Relaxed structures from a DFT study of interstitial H in amorphous Ga-Zn oxide (Ga:Zn = 2:1)

They can include metastable forms and reference structures, such as a clean host or a free molecule. Learned potentials proposed many of the starting structures, and made any amorphous part.

A periodic cell (Ga48HO96Zn24, charge +1), relaxed in r2SCAN:
169
Lattice="12.7984 0 0 0 12.7984 0 0 0 12.7984" pbc="T T T"
Ga 6.603 0.318 0.047
O 7.734 9.249 0.047
Ga 8.237 3.212 0.186
Ga 12.633 4.762 0.158
O 6.535 4.154 0.436
O 10.461 1.436 0.487
O 5.404 11.126 0.687
Ga 3.397 1.388 0.767
Zn 12.651 7.938 0.837
O 9.023 6.638 0.873
Zn 9.318 8.601 0.913
Ga 9.739 12.563 0.878
O 5.281 1.379 0.969
O 9.715 4.046 1.028
Ga 4.632 7.486 1
Zn 3.001 4.564 1.135
O 12.396 3.17 1.207
Zn 7.214 5.879 1.187
O 7.889 12.58 1.275
Ga 6.598 9.902 1.399
O 12.13 6.065 1.511
O 2.817 12.6 1.453
O 2.508 2.741 1.634
Ga 10.713 2.716 1.82
Ga 5.927 2.937 1.768
O 10.955 8.927 1.756
Zn 0.939 12.497 1.765
O 3.903 6.119 1.963
O 7.69 2.577 2.109
Zn 10.325 5.656 2.07
O 5.693 8.476 2.184
Zn 4.092 11.48 2.198
O 1.095 7.863 2.33
O 10.697 12.089 2.377
O 0.544 10.695 2.461
Ga 0.98 2.756 2.647
Ga 11.523 10.501 2.646
O 0.207 1.133 2.777
O 7.65 10.435 2.838
O 4.775 3.733 2.92
O 3.488 9.779 2.926
O 6.705 5.836 3.003
Ga 7.196 12.237 2.969
Ga 1.699 9.393 3.12
Ga 0.464 6.311 3.168
O 0.706 4.445 3.324
O 5.41 12.235 3.41
O 10.272 2.226 3.5
Ga 4.91 5.665 3.509
Ga 8.446 2.328 3.769
O 9.568 5.226 3.784
Zn 10.509 8.206 3.845
Zn 11.506 0.684 3.893
Ga 4.81 8.923 3.899
O 8.028 0.532 4.124
Ga 8.057 6.252 4.134
O 11.736 6.829 4.176
O 8.65 7.97 4.172
O 11.133 9.929 4.366
Ga 4.013 3.152 4.548
O 4.677 7.251 4.614
Zn 7.71 9.556 4.642
O 2.207 2.867 4.652
O 1.497 6.271 4.801
O 2.751 12.382 4.91
O 5.058 1.731 5.043
O 1.796 9.213 4.952
Ga 4.553 12.71 4.967
O 7.627 3.263 5.098
Ga 10.918 5.461 5.082
O 5.83 9.863 5.091
O 4.373 4.853 5.173
Ga 1.153 4.429 5.262
O 12.728 1.173 5.421
H 7.472 4.625 5.541
Zn 1.81 1.143 5.631
O 12.124 4.243 5.726
O 10.54 12.385 5.669
Zn 8.577 12.455 5.716
O 7.397 5.654 5.754
Ga 1.471 7.725 5.93
Zn 2.02 10.89 5.887
Ga 11.276 10.703 6.015
Ga 6.56 2.233 6.152
Ga 4.261 6.37 6.263
O 8.025 10.665 6.335
Ga 11.549 0.829 6.69
O 10.105 5.675 6.712
O 0.168 10.627 6.73
O 5.104 12.288 6.665
Ga 6.076 10.715 6.843
O 7.664 0.934 6.877
O 1.812 4.545 7.055
O 2.859 7.199 7.078
O 10.372 2.089 7.272
Zn 11.081 3.917 7.326
Ga 8.423 6.009 7.274
O 0.246 7.654 7.317
O 2.675 1.571 7.382
O 5.53 2.883 7.487
O 10.474 9.844 7.466
O 5.448 6.249 7.699
O 5.111 9.263 7.722
Zn 4.523 1.154 7.803
O 2.545 10.929 7.808
Ga 8.951 1.262 8.11
Ga 2.031 3.09 8.133
Zn 1.459 6.196 8.115
O 8.011 7.66 8.104
O 12.291 12.766 8.114
Ga 12.02 8.941 8.171
Ga 8.762 10.761 8.193
Ga 6.115 7.824 8.388
Ga 0.837 11.438 8.402
Zn 5.916 4.47 8.495
O 7.903 4.821 8.538
O 6.879 11.207 8.518
O 0.226 2.804 8.717
Ga 3.697 9.93 8.789
O 9.473 12.401 8.758
O 10.758 4.375 9.21
O 11.097 7.772 9.312
Ga 12.759 1.129 9.443
O 0.207 9.997 9.442
Ga 9.314 8.074 9.481
O 5.318 0.964 9.635
O 8.526 2.232 9.558
Ga 9.03 3.978 9.699
O 2.75 3.474 9.784
O 8.845 9.805 9.808
Ga 5.868 11.986 9.833
O 1.327 12.746 9.819
O 0.822 5.567 9.877
O 2.76 8.67 9.87
Ga 12.391 4.108 9.963
O 5.775 8.022 10.18
O 4.453 10.881 10.195
Zn 6.778 2.119 10.344
O 5.765 3.804 10.339
Zn 10.165 12.578 10.534
Zn 12.305 6.99 10.614
O 11.429 1.18 10.674
Zn 4.05 2.331 10.661
Ga 4.045 7.73 10.828
O 3.882 5.942 10.853
Ga 1.301 9.464 10.876
O 8.812 7.179 11.003
Ga 2.423 4.788 11.081
O 6.875 12.021 11.367
O 8.692 4.365 11.467
Zn 8.255 10.656 11.456
O 12.754 3.337 11.562
Zn 7.07 7.782 11.578
Ga 1.835 12.587 11.579
O 3.249 0.957 11.78
Ga 5.305 4.845 11.8
O 11.41 5.679 11.761
O 0.308 8.268 11.817
O 2.123 10.787 11.855
Ga 9.618 5.851 12.029
O 7.534 1.766 12.114
Zn 4.088 10.526 12.119
O 9.825 11.6 12.122
O 3.852 3.791 12.293
Ga 12.121 1.737 12.354
O 3.956 8.55 12.488
O 0.491 0.373 12.708
O 1.59 5.266 12.682
O 5.918 6.571 12.654

A periodic cell (Ga48HO96Zn24, charge +1), relaxed in HSE06:
169
Lattice="12.7984 0 0 0 12.7984 0 0 0 12.7984" pbc="T T T"
Ga 6.625 0.35 0.043
O 7.727 9.247 0.052
Ga 8.229 3.229 0.173
Ga 12.618 4.761 0.152
O 6.535 4.158 0.434
O 10.47 1.418 0.481
O 5.386 11.095 0.702
Ga 3.398 1.376 0.778
Zn 12.653 7.938 0.845
O 9.018 6.633 0.859
Zn 9.318 8.592 0.907
Ga 9.741 12.552 0.878
O 5.286 1.385 0.957
O 9.707 4.034 1.022
Ga 4.63 7.477 0.996
Zn 2.995 4.561 1.123
O 12.384 3.179 1.213
Zn 7.207 5.879 1.189
O 7.889 12.581 1.273
Ga 6.587 9.889 1.401
O 12.133 6.06 1.511
O 2.82 12.601 1.472
O 2.519 2.737 1.637
Ga 10.703 2.704 1.802
Ga 5.926 2.94 1.762
O 10.949 8.931 1.759
Zn 0.94 12.494 1.772
O 3.911 6.109 1.956
O 7.684 2.575 2.099
Zn 10.322 5.648 2.051
O 5.677 8.47 2.183
Zn 4.092 11.47 2.208
O 1.098 7.858 2.337
O 10.704 12.08 2.368
O 0.54 10.685 2.466
Ga 0.97 2.769 2.611
Ga 11.522 10.496 2.65
O 0.221 1.145 2.775
O 7.627 10.434 2.838
O 4.79 3.73 2.927
O 6.705 5.853 3.007
O 3.48 9.775 2.951
Ga 7.181 12.232 2.961
Ga 1.693 9.387 3.129
Ga 0.462 6.309 3.17
O 0.742 4.451 3.312
O 5.403 12.243 3.419
O 10.261 2.215 3.477
Ga 4.912 5.664 3.505
Ga 8.438 2.309 3.753
O 9.573 5.244 3.773
Zn 11.52 0.707 3.889
Zn 10.51 8.213 3.868
Ga 4.809 8.919 3.902
O 8.027 0.517 4.111
Ga 8.061 6.254 4.134
O 11.732 6.825 4.168
O 8.65 7.969 4.192
O 11.136 9.936 4.372
Ga 4.021 3.16 4.553
O 4.667 7.248 4.607
Zn 7.7 9.554 4.647
O 2.223 2.883 4.676
O 1.48 6.27 4.809
O 2.753 12.382 4.939
O 1.77 9.213 4.958
Ga 4.549 12.718 4.974
O 5.058 1.737 5.055
O 7.638 3.251 5.083
Ga 10.92 5.459 5.071
O 5.823 9.85 5.101
O 4.381 4.86 5.168
Ga 1.156 4.428 5.258
O 12.728 1.145 5.424
H 7.492 4.622 5.537
Zn 1.815 1.159 5.631
O 12.123 4.238 5.702
O 10.539 12.371 5.691
Zn 8.579 12.457 5.71
O 7.421 5.639 5.751
Ga 1.468 7.721 5.933
Zn 2.014 10.88 5.901
Ga 11.268 10.694 6.027
Ga 6.574 2.233 6.145
Ga 4.264 6.376 6.255
O 8.013 10.672 6.345
Ga 11.554 0.809 6.693
O 10.109 5.669 6.699
O 5.113 12.295 6.662
O 0.15 10.595 6.761
Ga 6.076 10.725 6.849
O 7.69 0.947 6.868
O 1.789 4.542 7.061
O 2.859 7.191 7.068
O 10.394 2.075 7.283
Zn 11.077 3.912 7.308
Ga 8.436 6.014 7.27
O 0.248 7.656 7.322
O 2.68 1.587 7.392
O 5.56 2.882 7.485
O 10.462 9.837 7.471
O 5.457 6.262 7.682
O 5.123 9.277 7.737
Zn 4.532 1.17 7.801
O 2.542 10.92 7.819
Ga 8.965 1.261 8.111
Ga 2.031 3.097 8.138
Zn 1.445 6.192 8.107
O 8.016 7.659 8.102
O 12.317 12.762 8.11
Ga 12.027 8.953 8.166
Ga 8.75 10.773 8.196
Ga 6.12 7.827 8.384
Ga 0.842 11.426 8.417
Zn 5.932 4.479 8.484
O 7.919 4.837 8.537
O 6.873 11.235 8.523
O 0.239 2.795 8.735
Ga 3.705 9.937 8.798
O 9.478 12.401 8.758
O 10.767 4.368 9.2
O 11.097 7.793 9.313
Ga 12.773 1.119 9.439
O 8.522 2.247 9.537
Ga 9.317 8.091 9.473
O 0.21 9.992 9.455
O 5.309 0.975 9.648
Ga 9.04 3.984 9.691
O 2.745 3.481 9.788
O 8.823 9.811 9.804
Ga 5.863 12.002 9.843
O 1.327 12.735 9.829
O 0.814 5.56 9.88
O 2.769 8.683 9.88
Ga 12.393 4.101 9.96
O 5.771 8.013 10.172
O 4.459 10.887 10.197
Zn 6.777 2.141 10.326
O 5.773 3.828 10.335
Zn 10.192 12.544 10.53
Zn 12.3 6.995 10.615
O 11.446 1.149 10.667
Zn 4.032 2.334 10.677
Ga 4.047 7.73 10.825
O 3.874 5.948 10.855
Ga 1.303 9.463 10.885
O 8.813 7.194 10.992
Ga 2.422 4.797 11.074
O 6.856 12.029 11.384
O 8.701 4.374 11.456
Zn 8.239 10.661 11.464
O 12.701 3.335 11.568
Zn 7.067 7.781 11.572
Ga 1.831 12.584 11.587
O 3.234 0.959 11.795
Ga 5.303 4.853 11.792
O 11.401 5.696 11.769
O 0.313 8.268 11.821
O 2.122 10.787 11.857
Ga 9.611 5.865 12.011
O 7.538 1.786 12.101
Zn 4.087 10.514 12.118
O 9.817 11.59 12.125
Ga 12.113 1.72 12.341
O 3.858 3.8 12.285
O 3.956 8.535 12.485
O 5.916 6.568 12.649
O 0.491 0.374 12.71
O 1.578 5.239 12.67

A periodic cell (Ga48O96Zn24), relaxed in r2SCAN:
168
Lattice="12.7984 0 0 0 12.7984 0 0 0 12.7984" pbc="T T T"
Ga 6.602 0.304 0.036
Ga 8.219 3.191 0.166
Ga 12.594 4.749 0.179
O 7.704 9.197 0.155
O 6.51 4.108 0.442
O 10.452 1.407 0.5
O 5.339 11.126 0.699
Ga 3.389 1.374 0.763
O 8.955 6.565 0.914
Zn 12.543 7.95 0.874
Ga 9.727 12.541 0.905
O 5.274 1.362 0.962
O 9.7 4.003 1.02
Ga 4.592 7.447 1.015
O 12.378 3.153 1.223
Zn 2.98 4.532 1.152
Zn 7.166 5.817 1.225
O 7.873 12.566 1.277
Ga 6.511 9.897 1.408
O 2.791 12.591 1.45
Zn 9.039 8.481 1.487
O 2.485 2.712 1.637
O 12.09 6.04 1.557
Ga 10.696 2.685 1.828
Ga 5.921 2.907 1.801
O 10.931 8.919 1.788
Zn 0.916 12.48 1.773
O 3.869 6.08 1.98
O 7.685 2.532 2.102
Zn 10.274 5.607 2.083
O 5.633 8.453 2.199
Zn 4.057 11.492 2.237
O 1.054 7.847 2.343
O 10.681 12.076 2.41
O 0.52 10.687 2.498
Ga 0.95 2.737 2.637
Ga 11.495 10.479 2.671
O 0.192 1.111 2.794
O 7.587 10.427 2.831
O 4.745 3.696 2.939
O 6.665 5.787 3.038
O 3.455 9.792 2.964
Ga 7.182 12.228 2.975
Ga 1.671 9.369 3.137
Ga 0.452 6.284 3.188
O 0.697 4.415 3.341
O 5.395 12.252 3.423
O 10.269 2.211 3.51
Ga 4.882 5.642 3.538
O 8.659 8.011 3.545
Ga 8.434 2.312 3.784
O 9.542 5.253 3.815
Zn 10.57 8.162 3.821
Zn 11.489 0.665 3.915
Ga 4.775 8.9 3.912
O 8.06 0.492 4.116
Ga 8.022 6.275 4.152
O 11.764 6.812 4.259
O 11.09 9.907 4.4
Ga 4.022 3.143 4.598
O 4.539 7.235 4.6
Zn 7.721 9.419 4.592
O 2.217 2.861 4.697
O 1.5 6.233 4.815
O 2.768 12.374 4.933
O 1.77 9.186 4.97
Ga 4.572 12.714 5.001
O 5.072 1.732 5.103
O 7.661 3.319 5.054
Ga 10.89 5.439 5.107
O 5.856 9.797 5.078
O 4.423 4.837 5.223
Ga 1.135 4.401 5.286
O 12.736 1.144 5.44
Zn 1.82 1.131 5.656
O 12.103 4.221 5.743
Zn 8.546 12.415 5.729
O 10.528 12.371 5.69
O 7.415 6.69 5.768
Ga 1.466 7.688 5.944
Zn 2.021 10.873 5.888
Ga 11.27 10.692 6.038
Ga 6.625 2.335 6.144
Ga 4.291 6.385 6.287
O 8.04 10.596 6.317
Ga 11.546 0.811 6.703
O 10.046 5.64 6.714
O 0.173 10.633 6.721
O 5.125 12.228 6.677
Ga 6.097 10.649 6.827
O 7.662 0.946 6.857
O 1.783 4.513 7.085
O 2.849 7.168 7.097
Ga 8.362 6.149 7.198
O 10.381 2.073 7.291
Zn 11.007 3.923 7.326
O 0.237 7.629 7.337
O 2.714 1.554 7.4
O 5.579 2.875 7.52
O 10.483 9.828 7.495
O 5.103 9.233 7.732
Zn 4.589 1.142 7.786
O 5.423 6.254 7.759
O 2.538 10.899 7.816
Ga 8.937 1.266 8.104
Zn 1.455 6.169 8.137
O 12.27 12.731 8.128
Ga 2.03 3.054 8.152
O 8.02 7.738 8.245
Ga 12.004 8.897 8.206
Ga 8.768 10.724 8.222
Ga 6.138 7.824 8.432
Ga 0.828 11.406 8.404
Zn 5.926 4.484 8.502
O 7.888 4.905 8.467
O 6.892 11.138 8.52
O 0.228 2.761 8.743
Ga 3.697 9.909 8.797
O 9.44 12.402 8.759
O 10.746 4.379 9.217
O 11.091 7.748 9.36
Ga 12.733 1.09 9.457
O 8.495 2.3 9.502
O 0.201 9.968 9.452
O 5.343 0.919 9.642
Ga 9.316 8.094 9.576
Ga 8.984 4.056 9.658
O 2.741 3.448 9.803
Ga 5.9 11.936 9.846
O 1.311 12.715 9.826
O 0.806 5.537 9.9
O 2.752 8.655 9.887
O 8.93 9.853 9.887
Ga 12.373 4.076 9.958
O 5.764 8.018 10.228
O 4.455 10.862 10.201
Zn 6.778 2.114 10.32
O 5.751 3.793 10.346
Zn 10.129 12.523 10.537
O 11.399 1.133 10.679
Zn 4.055 2.306 10.657
Zn 12.298 6.964 10.659
Ga 4.035 7.711 10.845
O 3.853 5.923 10.876
Ga 1.286 9.434 10.896
O 8.77 7.159 11.041
Ga 2.4 4.76 11.1
O 6.885 11.955 11.397
O 8.669 4.367 11.455
O 12.695 3.321 11.574
Zn 8.284 10.576 11.582
Ga 1.822 12.57 11.586
Zn 7.053 7.778 11.652
O 3.24 0.939 11.776
Ga 5.282 4.822 11.813
O 11.376 5.683 11.808
O 0.309 8.241 11.856
O 2.104 10.77 11.862
O 7.537 1.738 12.085
Ga 9.58 5.856 12.066
Zn 4.064 10.507 12.121
O 9.833 11.593 12.152
Ga 12.089 1.709 12.348
O 3.83 3.764 12.303
O 3.927 8.527 12.508
O 0.478 0.363 12.712
O 1.559 5.225 12.701
O 5.881 6.533 12.683

A periodic cell (Ga48HO96Zn24, charge -1), relaxed in r2SCAN:
169
Lattice="12.7984 0 0 0 12.7984 0 0 0 12.7984" pbc="T T T"
Ga 6.684 0.537 0.013
Ga 8.237 3.388 0.049
O 0.52 0.345 0.088
Ga 12.706 4.653 0.161
O 10.462 1.429 0.407
O 6.582 4.27 0.463
Zn 9.463 8.549 0.51
O 5.353 11.018 0.745
Ga 9.794 12.532 0.807
O 9.806 4.099 0.904
Zn 12.591 7.932 0.852
Ga 3.533 1.412 0.972
O 9.01 6.591 0.994
O 5.414 1.468 1.106
Zn 3.068 4.579 1.111
Ga 4.534 7.514 1.05
O 12.448 3.107 1.229
Zn 7.174 6.028 1.249
O 7.929 12.636 1.207
Ga 6.621 9.856 1.417
O 12.071 6.006 1.453
Ga 10.721 2.709 1.728
O 2.526 2.792 1.656
O 10.964 8.947 1.657
Ga 6.045 3.076 1.845
O 2.885 12.742 1.828
Zn 0.999 12.501 1.93
O 3.857 6.127 2.028
O 7.809 2.661 2.079
Zn 10.268 5.628 2.229
O 5.666 8.455 2.218
O 1.076 7.819 2.311
Zn 4.14 11.446 2.251
O 10.742 12.118 2.322
O 0.55 10.672 2.484
Ga 11.512 10.509 2.575
Ga 1.008 2.76 2.684
O 7.627 10.485 2.829
Ga 7.223 12.284 2.924
O 0.307 1.125 2.976
O 4.797 3.73 2.997
O 3.456 9.77 2.977
O 6.653 5.789 3.054
Ga 0.395 6.271 3.131
Ga 1.672 9.343 3.131
O 10.326 2.266 3.431
O 0.509 4.393 3.404
O 5.449 12.295 3.453
Ga 4.875 5.677 3.574
Zn 10.377 8.177 3.552
Ga 8.502 2.337 3.759
O 8.546 7.979 3.897
Ga 4.8 8.921 3.924
Zn 11.536 0.816 4.011
O 9.499 5.238 3.956
O 8.122 0.519 4.092
O 11.659 6.849 4.066
O 11.05 9.849 4.243
Ga 7.939 6.252 4.269
O 2.214 2.923 4.64
Ga 4.041 3.177 4.646
O 4.515 7.275 4.631
Zn 7.7 9.515 4.619
O 1.443 6.258 4.751
O 1.718 9.206 4.971
O 2.773 12.437 4.987
Ga 4.585 12.774 5
O 7.742 3.289 5.069
O 5.826 9.852 5.105
O 5.092 1.789 5.226
Ga 10.846 5.632 5.192
Ga 1.083 4.449 5.272
O 4.369 4.886 5.261
Zn 1.782 1.195 5.64
O 12.679 1.36 5.604
O 10.565 12.309 5.657
Zn 8.579 12.479 5.748
O 12.024 4.448 5.895
O 7.169 6.361 5.869
Ga 1.401 7.687 5.902
Ga 11.175 10.549 5.899
Zn 1.995 10.923 5.854
Ga 6.764 2.36 6.234
Ga 4.246 6.439 6.314
O 7.984 10.675 6.344
O 10.061 6.666 6.548
O 0.073 10.764 6.51
O 5.106 12.298 6.699
Ga 11.611 0.571 6.801
Ga 6.054 10.722 6.854
O 7.753 0.938 6.963
O 1.77 4.56 7.028
O 2.752 7.212 7.087
Ga 8.312 6.475 7.23
O 0.087 7.518 7.219
O 2.761 1.69 7.324
O 10.353 9.605 7.267
O 10.476 1.854 7.421
Zn 11.5 3.474 7.431
Ga 11.123 7.905 7.501
O 5.748 2.969 7.601
Zn 4.624 1.294 7.687
O 4.956 9.37 7.722
O 5.291 6.384 7.842
O 2.323 10.817 7.843
Ga 2.048 3.147 8.14
Zn 1.431 6.186 8.162
Ga 8.717 10.622 8.209
O 12.594 12.759 8.202
Ga 9.026 1.135 8.293
O 7.842 7.993 8.272
Ga 0.545 11.069 8.274
Zn 6.061 4.681 8.442
O 8.062 5.088 8.376
Ga 5.967 7.98 8.476
O 6.863 11.148 8.588
O 0.235 2.855 8.703
O 9.621 12.21 8.736
Ga 3.593 10.01 8.855
O 10.813 4.329 9.082
O 10.697 7.448 9.209
O 8.437 2.393 9.444
Ga 0.179 1.185 9.513
O 5.262 0.997 9.596
Ga 9.045 4.125 9.569
O 2.884 3.392 9.764
Ga 5.84 12.029 9.848
O 0.971 5.457 9.876
Ga 9.09 8.039 9.947
O 2.559 8.812 9.931
O 8.974 9.866 9.931
O 12.717 10.513 9.896
O 1.784 0.579 10.094
Ga 12.334 4.266 10.099
Zn 6.624 2.341 10.201
O 5.475 8.272 10.229
O 4.352 11.013 10.214
O 6.119 4.205 10.314
Zn 3.528 1.71 10.416
Zn 10.812 11.851 10.376
H 7.87 7.096 10.629
O 11.602 0.814 10.653
O 3.833 5.993 10.816
Zn 11.866 7.314 10.76
Ga 3.789 7.776 10.878
Ga 1.152 9.637 10.988
Ga 2.489 4.717 11.055
O 8.796 4.58 11.372
O 6.814 12.113 11.409
O 12.771 3.161 11.512
Zn 8.241 10.811 11.491
O 11.588 5.471 11.617
O 10.019 7.651 11.649
Zn 6.803 7.928 11.582
Ga 5.318 4.92 11.765
O 0.263 8.303 11.841
Ga 1.877 12.634 11.771
O 7.5 1.957 11.988
O 2.108 10.835 12.005
O 3.488 0.729 12.07
Zn 4.079 10.54 12.146
O 9.948 11.465 12.128
Ga 9.845 5.824 12.234
Ga 12.114 1.59 12.283
O 3.917 3.858 12.295
O 3.776 8.554 12.562
O 1.623 5.186 12.674
O 5.834 6.652 12.708
O 7.677 9.267 12.78

A periodic cell (Ga48HO96Zn24, charge -1), relaxed in HSE06:
169
Lattice="12.7984 0 0 0 12.7984 0 0 0 12.7984" pbc="T T T"
Ga 6.68 0.55 0.007
Ga 8.251 3.384 0.047
O 0.52 0.35 0.104
Ga 12.707 4.66 0.162
O 10.465 1.425 0.419
O 6.598 4.259 0.455
Zn 9.466 8.534 0.519
O 5.336 10.99 0.752
Ga 9.761 12.543 0.812
O 9.808 4.08 0.915
Zn 12.61 7.926 0.865
Ga 3.522 1.404 0.974
O 9.021 6.574 0.974
Ga 4.546 7.498 1.045
O 5.404 1.473 1.086
Zn 3.074 4.576 1.11
O 12.445 3.097 1.231
Zn 7.184 6.008 1.246
O 7.9 12.638 1.208
Ga 6.606 9.844 1.422
O 12.082 5.994 1.462
Ga 10.719 2.697 1.736
O 2.535 2.788 1.674
O 10.969 8.935 1.66
Ga 6.044 3.07 1.826
O 2.874 12.743 1.834
O 3.868 6.125 2.028
Zn 0.985 12.51 1.959
O 7.803 2.645 2.063
Zn 10.273 5.611 2.215
O 5.65 8.451 2.22
Zn 4.128 11.442 2.25
O 1.087 7.812 2.328
O 10.725 12.083 2.274
O 0.547 10.666 2.487
Ga 11.51 10.504 2.563
Ga 1.012 2.767 2.684
O 7.605 10.483 2.826
Ga 7.204 12.277 2.917
O 0.309 1.142 3.017
O 4.815 3.737 2.985
O 3.449 9.774 3.003
O 6.666 5.807 3.053
Ga 0.396 6.268 3.139
Ga 1.666 9.342 3.139
O 10.317 2.27 3.438
O 0.517 4.393 3.405
O 5.438 12.303 3.446
Ga 4.892 5.684 3.568
Zn 10.393 8.19 3.576
Ga 8.49 2.319 3.739
O 8.56 7.983 3.909
Ga 4.796 8.918 3.925
O 9.519 5.258 3.955
O 8.12 0.506 4.071
Zn 11.576 0.93 4.116
O 11.67 6.854 4.073
O 11.057 9.87 4.24
Ga 7.955 6.256 4.266
O 2.216 2.934 4.649
Ga 4.036 3.192 4.619
O 4.529 7.274 4.631
Zn 7.693 9.514 4.616
O 1.44 6.249 4.758
O 7.727 3.29 5.025
O 1.7 9.202 4.974
O 2.775 12.451 4.988
Ga 4.58 12.788 4.987
O 5.823 9.85 5.103
O 5.077 1.803 5.202
O 4.371 4.891 5.243
Ga 10.858 5.641 5.196
Ga 1.08 4.449 5.279
Zn 1.807 1.211 5.663
O 12.699 1.369 5.702
O 10.575 12.321 5.681
Zn 8.588 12.481 5.728
Zn 2.007 10.923 5.846
O 12.021 4.44 5.888
O 7.2 6.342 5.868
Ga 1.406 7.68 5.9
Ga 11.195 10.562 5.894
Ga 6.737 2.382 6.185
Ga 4.251 6.434 6.305
O 7.977 10.687 6.352
O 0.086 10.827 6.496
O 10.082 6.671 6.555
O 5.112 12.312 6.675
Ga 6.043 10.733 6.844
Ga 11.618 0.535 6.86
O 7.74 0.97 6.901
O 1.753 4.547 7.04
O 2.757 7.197 7.074
Ga 8.336 6.468 7.227
O 0.091 7.52 7.211
O 10.369 9.618 7.252
O 2.765 1.695 7.354
O 10.482 1.847 7.418
Zn 11.523 3.459 7.436
Ga 11.133 7.925 7.503
O 5.751 2.978 7.572
Zn 4.634 1.306 7.683
O 4.98 9.366 7.721
O 5.301 6.382 7.824
O 2.352 10.809 7.821
Ga 8.981 1.19 8.229
Ga 2.04 3.147 8.161
Zn 1.424 6.185 8.156
Ga 8.677 10.648 8.207
O 7.851 7.977 8.26
Ga 0.571 11.031 8.272
O 12.532 12.696 8.287
Zn 6.08 4.679 8.434
O 8.083 5.086 8.375
Ga 5.984 7.969 8.46
O 6.835 11.185 8.573
O 0.237 2.829 8.721
O 9.533 12.264 8.723
Ga 3.605 9.994 8.842
O 10.827 4.32 9.087
O 10.699 7.473 9.206
O 8.433 2.405 9.433
Ga 0.174 1.166 9.531
O 5.252 1.006 9.598
Ga 9.059 4.127 9.569
O 2.872 3.374 9.784
O 0.024 10.325 9.823
Ga 5.817 12.04 9.846
O 0.987 5.434 9.87
Ga 9.09 8.057 9.923
O 2.622 8.774 9.923
O 8.901 9.874 9.912
O 1.763 0.55 10.118
Ga 12.339 4.273 10.111
Zn 6.627 2.347 10.209
O 5.514 8.245 10.217
O 4.355 10.998 10.202
O 6.128 4.207 10.311
Zn 3.501 1.678 10.415
Zn 10.544 12.118 10.405
H 7.897 7.074 10.61
O 11.594 0.887 10.687
O 3.848 5.971 10.82
Zn 11.857 7.364 10.769
Ga 3.84 7.75 10.868
Ga 1.212 9.577 10.978
Ga 2.493 4.71 11.061
O 8.819 4.573 11.371
O 6.774 12.119 11.414
O 12.768 3.187 11.534
Zn 8.171 10.779 11.502
O 11.592 5.493 11.621
O 10.008 7.67 11.637
Zn 6.824 7.899 11.582
Ga 5.321 4.91 11.76
Ga 1.865 12.604 11.793
O 0.303 8.273 11.859
O 7.516 1.954 11.986
O 2.114 10.81 12.006
O 3.46 0.721 12.08
Zn 4.082 10.519 12.135
O 9.852 11.522 12.104
Ga 9.848 5.842 12.207
Ga 12.134 1.62 12.325
O 3.929 3.856 12.305
O 3.805 8.528 12.546
O 1.628 5.168 12.677
O 5.844 6.635 12.707
O 7.669 9.251 12.795
